Relaxed surfaces of Ca3Al2O6 (I4/mmm)

Miller indices refer to the conventional cell with roughly a = 3.7 Å, c = 18.9 Å. A slab's termination, or an adsorbate's site, needn't be the most stable one. Unless it was free, the lattice is the bulk crystal's, which may come from another functional.

A (001) slab (2 Al, 3 Ca and 6 O atoms), relaxed in r2SCAN:
11
Lattice="3.6545 0 0 0 3.6545 0 0 0 22.459" pbc="T T F"
O 0 0 7.505
Ca 1.827 1.827 7.793
Al 0 0 9.277
O 1.827 0 9.655
O 0 1.827 9.655
Ca 1.827 1.827 11.229
O 1.827 0 12.804
O 0 1.827 12.804
Al 0 0 13.182
Ca 1.827 1.827 14.666
O 0 0 14.954

A (001) slab with F added as an adsorbate (4 Al, 6 Ca, 1 F and 12 O atoms, net moment 0.9 μB), relaxed in r2SCAN with the first 12 atoms held:
23
Lattice="3.6545 3.6545 0 -3.6545 3.6545 0 0 0 22.459" pbc="T T F"
O 0 0 6.255
O 0 3.655 6.255
Ca -1.827 1.827 6.543
Ca 1.827 1.827 6.543
Al 0 0 8.027
Al 0 3.655 8.027
O 0 1.827 8.405
O -1.827 3.655 8.405
O 1.827 3.655 8.405
O 0 5.482 8.405
Ca -1.827 1.827 9.979
Ca 1.827 1.827 9.979
O 1.826 3.64 11.509
O -1.829 3.669 11.509
O -0.016 5.481 11.503
O 0.007 1.827 11.578
Al 0.017 3.672 12.035
Al 0.016 7.29 12.035
O 3.572 3.606 13.784
O -0.082 3.704 13.783
Ca -1.601 5.482 13.915
Ca -1.112 1.829 14.505
F 0.753 1.829 15.67

A (001) slab (4 Al, 6 Ca and 12 O atoms), relaxed in r2SCAN with the first 12 atoms held:
22
Lattice="3.6545 3.6545 0 -3.6545 3.6545 0 0 0 22.459" pbc="T T F"
O 0 0 6.255
O 0 3.655 6.255
Ca -1.827 1.827 6.543
Ca 1.827 1.827 6.543
Al 0 0 8.027
Al 0 3.655 8.027
O 0 1.827 8.405
O -1.827 3.655 8.405
O 1.827 3.655 8.405
O 0 5.482 8.405
Ca -1.827 1.827 9.979
Ca 1.827 1.827 9.979
O 0.001 1.827 11.554
O -1.827 3.653 11.557
O 1.828 3.654 11.551
O -0.001 5.481 11.554
Al 0 0.002 11.933
Al 0.001 3.656 11.933
Ca -1.827 1.828 13.417
Ca 1.828 1.836 13.415
O 0.007 3.651 13.705
O 3.648 3.651 13.705

A (001) slab with F added as an adsorbate (4 Al, 6 Ca, 1 F and 12 O atoms, net moment 1 μB), relaxed in HSE06+D4 with the first 12 atoms held:
23
Lattice="3.6545 3.6545 0 -3.6545 3.6545 0 0 0 22.459" pbc="T T F"
O 0 0 6.255
O 0 3.655 6.255
Ca -1.827 1.827 6.543
Ca 1.827 1.827 6.543
Al 0 0 8.027
Al 0 3.655 8.027
O 0 1.827 8.405
O -1.827 3.655 8.405
O 1.827 3.655 8.405
O 0 5.482 8.405
Ca -1.827 1.827 9.979
Ca 1.827 1.827 9.979
O 1.827 3.654 11.4
O 0.027 1.814 11.54
O -0.026 5.469 11.538
O -1.825 3.635 11.699
Al 0.143 3.67 12.042
Al 3.512 3.67 12.043
O 0.138 3.565 13.783
O 3.517 3.563 13.783
Ca 1.826 2.014 14.033
Ca -1.83 2.45 14.311
F -1.828 4.196 15.636

A (001) slab (4 Al, 6 Ca and 12 O atoms), relaxed in HSE06+D4 with the first 12 atoms held:
22
Lattice="3.6545 3.6545 0 -3.6545 3.6545 0 0 0 22.459" pbc="T T F"
O 0 0 6.255
O 0 3.655 6.255
Ca -1.827 1.827 6.543
Ca 1.827 1.827 6.543
Al 0 0 8.027
Al 0 3.655 8.027
O 0 1.827 8.405
O -1.827 3.655 8.405
O 1.827 3.655 8.405
O 0 5.482 8.405
Ca -1.827 1.827 9.979
Ca 1.827 1.827 9.979
O 0 1.827 11.543
O -1.827 3.655 11.543
O 1.827 3.655 11.543
O 0 5.482 11.543
Al 0 0 11.923
Al 0 3.655 11.923
Ca -1.827 1.827 13.4
Ca 1.827 1.827 13.4
O 0 0 13.691
O 0 3.655 13.691
